Computed properties of VBSe (R-3m)

VBSe was built from NbBSe (R-3m; itself a constructed crystal) by replacing Nb by V.

Structure relaxed by r2SCAN+rVV10 in our DFT code. Also run on that structure: the hybrid HSE06 (our DFT code) and RPA@r2SCAN (VASP). Relaxed separately: rVV10 (our DFT code).

Computing times, on virtual CPUs of a shared Intel Xeon server
Method | k-points | One run
r2SCAN+rVV10 (our DFT code) | 12×12×12 | 4.2 min on 1 CPU
r2SCAN+rVV10 (VASP) | 12×12×12 | not given
rVV10 (our DFT code) | 12×12×12 | 2.6 min on 1 CPU
MS-B86bl (VASP) | 12×12×12 | not given
HSE06 (our DFT code) | 10×10×10 | 1.8 min on 8 CPUs
HSEsol (our DFT code) | 10×10×10 | 1.9 min on 8 CPUs
RPA@r2SCAN (VASP) | n/a | not given
PBEsol+DMFT (w2dynamics) | 12×12×12 | not given
One run is the wall time to compute the 6-atom cell from scratch, at fixed geometry with those k-points, plus any analysis of its bands, orbitals and charges, which differs between methods. The RPA's time for a cell covers about twenty starts of its program, on the primitive cell and several k-meshes, which count as one run. DMFT's k-points and times are for primitive cells, which can have fewer atoms, and one run covers its bands and all the iterations of its loop.

The RPA's numerical error is about 5 meV per atom in a crystal with a clear gap and 15 in one without, or at times three times that, so it doesn't resolve smaller differences. HSE06 tends to make a metal's bands too wide and its moments too large, so a GGA is often nearer to measurement. The density of states is a broadened average over interpolated bands, and can be 20% or more from the value at the Fermi level itself.

Property | r2SCAN+rVV10 | HSE06 | rVV10 | RPA@r2SCAN
Formation energy (eV/atom) | −0.815 | n/a | −0.658 | −0.763
Volume per atom (Å³) | 13.27 | n/a | 13.61 | n/a
Density of states at E_F (states/eV per atom) | 0.32 | 0.20 | 0.36 | n/a

It has no band gap in r2SCAN+rVV10, and the states at the Fermi level are mainly V d. It has none in HSE06 or HSEsol either. Dynamical mean-field theory (PBEsol+DMFT in w2dynamics; U = 4.9 eV and J = 0.64 eV on V d; a static U of 3 eV on Se p) describes the paramagnet at 600 K. Such results depend on U and J, and some true Mott insulators stay metals. The paramagnet is a Fermi liquid. It has a mass enhancement of 1.2 and no large unscreened d moment.

The crystal is trigonal (R-3m). Its primitive cell in fractional coordinates:
a, b, c = 3.094, 3.094, 9.773 Å; α, β, γ = 99.11°, 90°, 120°
B 0.666 0.332 0.998
B 0.334 0.668 0.002
Se 0.775 0.55 0.325
Se 0.225 0.45 0.675
V 0.95 0.9 0.85
V 0.05 0.1 0.15